Relaxed surfaces of BaPd2As2 (P4/mmm)

Miller indices refer to the conventional cell with roughly a = 4.4 Å, c = 5.8 Å. A slab's termination, or an adsorbate's site, needn't be the most stable one. Unless it was free, the lattice is the bulk crystal's, which may come from another functional.

A (001) slab (12 As, 6 Ba and 12 Pd atoms), relaxed in r2SCAN:
30
Lattice="6.1885 0 0 0 6.1885 0 0 0 33.2672" pbc="T T F"
Ba 0 0 8.458
As 3.094 0 9.491
As 0 3.094 9.491
Pd 1.575 1.575 10.89
Pd 4.613 1.575 10.89
Pd 1.575 4.613 10.89
Pd 4.613 4.613 10.89
As 3.094 0 12.155
As 0 3.094 12.155
Ba 0 0 13.728
Ba 3.094 3.094 13.787
As 3.094 0 15.297
As 0 3.094 15.297
Pd 1.547 1.547 16.634
Pd 4.641 1.547 16.634
Pd 1.547 4.641 16.634
Pd 4.641 4.641 16.634
As 3.094 0 17.97
As 0 3.094 17.97
Ba 0 0 19.48
Ba 3.094 3.094 19.539
As 3.094 0 21.112
As 0 3.094 21.112
Pd 1.519 1.519 22.377
Pd 4.669 1.519 22.377
Pd 1.519 4.669 22.377
Pd 4.669 4.669 22.377
As 3.094 0 23.776
As 0 3.094 23.776
Ba 3.094 3.094 24.809

A (001) slab (6 As, 3 Ba and 6 Pd atoms), relaxed in r2SCAN with the first 7 atoms held:
15
Lattice="4.376 0 0 0 4.376 0 0 0 31.6781" pbc="T T F"
Ba 0 0 12.133
As 2.188 2.188 13.722
Pd 2.188 0 15.044
Pd 0 2.188 15.044
As 2.188 2.188 16.367
Ba 0 0 17.956
As 2.188 2.188 19.545
As 2.188 2.188 8.023
Pd 2.188 0 9.229
Pd 0 2.188 9.229
As 2.188 2.188 10.601
Pd 2.188 0 20.887
Pd 0 2.188 20.887
As 2.188 2.188 22.342
Ba 0 0 23.372

A (113) slab (14 As, 7 Ba and 14 Pd atoms), relaxed in r2SCAN:
35
Lattice="6.1885 0 0 3.0943 10.9577 0 0 0 26.2607" pbc="T T F"
As 3.094 9.51 7.975
Ba 3.094 6.057 8.356
Pd 1.631 0.423 8.685
Pd 4.557 0.423 8.685
As 3.094 2.431 8.716
As 6.189 6.521 9.374
Pd 4.742 8.644 9.808
Pd 7.635 8.644 9.808
Ba 6.189 3.142 9.932
As 3.094 10.454 10.326
As 3.094 3.852 11.089
Pd 4.622 5.924 11.343
Pd 7.755 5.924 11.343
Ba 3.094 0.49 11.67
As 6.189 7.897 11.752
As 6.189 1.305 12.883
Pd 1.547 3.33 13.13
Pd 4.641 3.33 13.13
Ba 3.094 8.809 13.13
As 3.094 5.355 13.377
As 6.189 9.72 14.509
Ba 6.189 6.17 14.591
Pd 1.528 0.736 14.918
Pd 4.66 0.736 14.918
As 6.189 2.808 15.172
As 3.094 7.164 15.934
Ba 3.094 3.518 16.329
Pd 4.742 8.974 16.452
Pd 7.635 8.974 16.452
As 3.094 0.139 16.887
As 6.189 4.229 17.545
Pd 4.726 6.236 17.575
Pd 7.651 6.236 17.575
Ba 6.189 0.603 17.905
As 3.094 8.107 18.286

A (112) slab (24 As, 12 Ba and 24 Pd atoms), relaxed in r2SCAN:
60
Lattice="6.1885 0 0 0 16.9939 0 0 0 28.5218" pbc="T T F"
Ba 0 0.522 8.195
As 3.094 1.213 9.004
As 3.094 9.941 8.977
As 0 5.219 9.057
As 0 13.963 9.075
Pd 1.465 3.276 9.322
Pd 4.724 3.276 9.322
Pd 1.476 11.935 9.343
Pd 4.712 11.935 9.343
Ba 3.094 6.448 9.797
Ba 3.094 14.826 10.084
Pd 1.468 9.33 10.906
Pd 4.72 9.33 10.906
As 0 7.182 10.992
Pd 1.528 0.828 11.074
Pd 4.66 0.828 11.074
As 3.094 2.804 11.123
As 3.094 11.223 11.095
As 0 15.702 11.095
Ba 0 4.032 12.307
Ba 0 12.493 12.253
Pd 1.561 7.062 13.041
Pd 4.628 7.062 13.041
As 0 9.096 13.025
As 0 0.683 13.12
Pd 1.53 15.598 13.144
Pd 4.659 15.598 13.144
As 3.094 13.571 13.346
As 3.094 5.053 13.366
Ba 3.094 10.187 14.197
Ba 3.094 1.782 14.324
As 3.094 6.916 15.155
As 3.094 15.392 15.176
As 0 11.286 15.401
Pd 1.53 13.365 15.378
Pd 4.659 13.365 15.378
As 0 2.873 15.497
Pd 1.561 4.907 15.481
Pd 4.628 4.907 15.481
Ba 0 7.937 16.215
Ba 0 16.47 16.269
As 3.094 0.747 17.427
As 3.094 9.165 17.399
Pd 1.528 11.141 17.448
Pd 4.66 11.141 17.448
As 0 13.261 17.426
As 0 4.787 17.53
Pd 1.468 2.639 17.616
Pd 4.72 2.639 17.616
Ba 3.094 14.137 18.438
Ba 3.094 5.521 18.725
Pd 1.476 0.034 19.178
Pd 4.712 0.034 19.178
Pd 1.465 8.693 19.2
Pd 4.724 8.693 19.2
As 0 15 19.447
As 3.094 2.028 19.545
As 0 6.75 19.464
As 3.094 10.756 19.518
Ba 0 11.447 20.327

A (103) slab (24 As, 12 Ba and 24 Pd atoms), relaxed in r2SCAN with the first 24 atoms held:
60
Lattice="8.7519 0 0 0 14.3611 0 0 0 26.4448" pbc="T T F"
Ba 0 6.361 11.448
Ba 4.376 6.361 11.448
Pd 0 13.541 11.448
Pd 4.376 13.541 11.448
As 2.188 9.005 12.014
As 6.564 9.005 12.014
Pd 2.188 11.541 12.335
Pd 6.564 11.541 12.335
As 2.188 14.077 12.657
As 6.564 14.077 12.657
Ba 0 2.361 13.222
Ba 4.376 2.361 13.222
Pd 0 9.541 13.222
Pd 4.376 9.541 13.222
As 2.188 5.005 13.788
As 6.564 5.005 13.788
Pd 2.188 7.541 14.109
Pd 6.564 7.541 14.109
As 2.188 10.077 14.431
As 6.564 10.077 14.431
Pd 0 5.541 14.997
Pd 4.376 5.541 14.997
Ba 0 12.721 14.997
Ba 4.376 12.721 14.997
Ba 0 0.513 8.384
As 2.262 2.9 8.521
As 6.49 2.9 8.521
Pd 0 7.159 8.628
Pd 2.15 5.434 9.113
Pd 6.602 5.434 9.113
As 2.247 7.869 9.073
As 6.505 7.869 9.073
Pd 0 3.581 9.588
Pd 4.376 3.523 9.718
Ba 0 10.429 9.896
Ba 4.376 10.46 9.851
As 2.191 13.002 10.161
As 6.561 13.002 10.161
Pd 2.283 1.183 10.565
Pd 6.469 1.183 10.565
As 2.157 3.628 10.959
As 6.595 3.628 10.959
As 2.219 1.093 15.486
As 6.533 1.093 15.486
Pd 2.093 3.538 15.88
Pd 6.659 3.538 15.88
As 2.185 6.08 16.284
As 6.567 6.08 16.284
Ba 4.376 8.653 16.548
Ba 0 8.622 16.594
Pd 0 1.198 16.727
Pd 4.376 1.14 16.856
Pd 2.226 13.648 17.332
Pd 6.526 13.648 17.332
As 2.129 11.214 17.372
As 6.623 11.214 17.372
Pd 4.376 11.923 17.817
As 2.114 1.822 17.924
As 6.638 1.822 17.924
Ba 4.376 4.208 18.061
